Relaxed surfaces of Ca2TiZrSi2O10 (P-1)

Miller indices refer to the conventional cell with roughly a = 5.5 Å, b = 5.5 Å, c = 7.2 Å, alpha = 104.2°, beta = 104.2°, gamma = 105.6°. A slab's termination, or an adsorbate's site, needn't be the most stable one. Unless it was free, the lattice is the bulk crystal's, which may come from another functional.

A (110) slab (8 Ca, 40 O, 8 Si, 4 Ti and 4 Zr atoms), relaxed in r2SCAN:
64
Lattice="7.2521 0 0 -0.189 8.8053 0 0 0 26.3742" pbc="T T F"
O 3.571 0.598 7.618
O 6.627 8.178 7.696
O 5.41 2.605 8.135
O 1.644 6.481 8.073
O 4.263 5.128 8.198
O 0.417 3.876 8.269
Ca 4.416 7.563 8.355
Ca 0.24 1.466 8.527
Si 4.123 1.674 8.626
Si 0.325 7.283 8.633
Zr 2.276 4.659 8.683
Ti 5.887 4.342 8.764
O 2.974 2.715 9.194
O 6.568 6.156 9.341
O 0.92 8.37 9.714
O 4.89 0.794 9.832
O 5.606 3.89 10.568
O 2.247 5.077 10.621
O 0.35 2.067 10.943
O 3.923 7.137 10.937
Ti 4.67 0.153 11.596
Zr 1.053 0.167 11.654
O 2.949 0.875 11.699
Si 6.441 2.94 11.666
Ca 3.162 3.103 11.677
Ca 6.052 6.045 11.714
Si 2.818 6.191 11.701
O 6.204 8.286 11.776
O 1.584 7.064 12.29
O 5.294 2.003 12.357
O 7.058 4.047 12.67
O 3.643 5.265 12.763
O 4.175 8.329 13.611
O 0.949 0.741 13.704
O 2.713 2.785 14.017
O 6.234 6.53 14.084
O 1.614 5.308 14.598
Ca 4.845 1.685 14.697
Si 1.566 1.848 14.708
O 5.058 3.914 14.675
Zr 6.954 4.622 14.721
Si 5 7.403 14.674
Ca 1.766 7.549 14.66
Ti 3.337 4.636 14.778
O 0.405 2.721 15.431
O 3.895 6.457 15.437
O 2.401 0.899 15.806
O 5.571 8.517 15.753
O 3.117 3.995 16.542
O 6.898 5.224 16.66
O 1.249 7.438 17.033
O 5.033 2.074 17.18
Ti 2.12 0.447 17.61
Zr 5.731 0.13 17.691
Si 3.884 3.114 17.748
Si 0.241 6.311 17.741
Ca 0.515 3.323 17.847
Ca 3.401 6.031 18.019
O 0.338 0.913 18.105
O 2.597 2.183 18.239
O 3.555 8.466 18.176
O 6.174 7.113 18.301
O 1.191 5.416 18.678
O 4.436 4.191 18.757
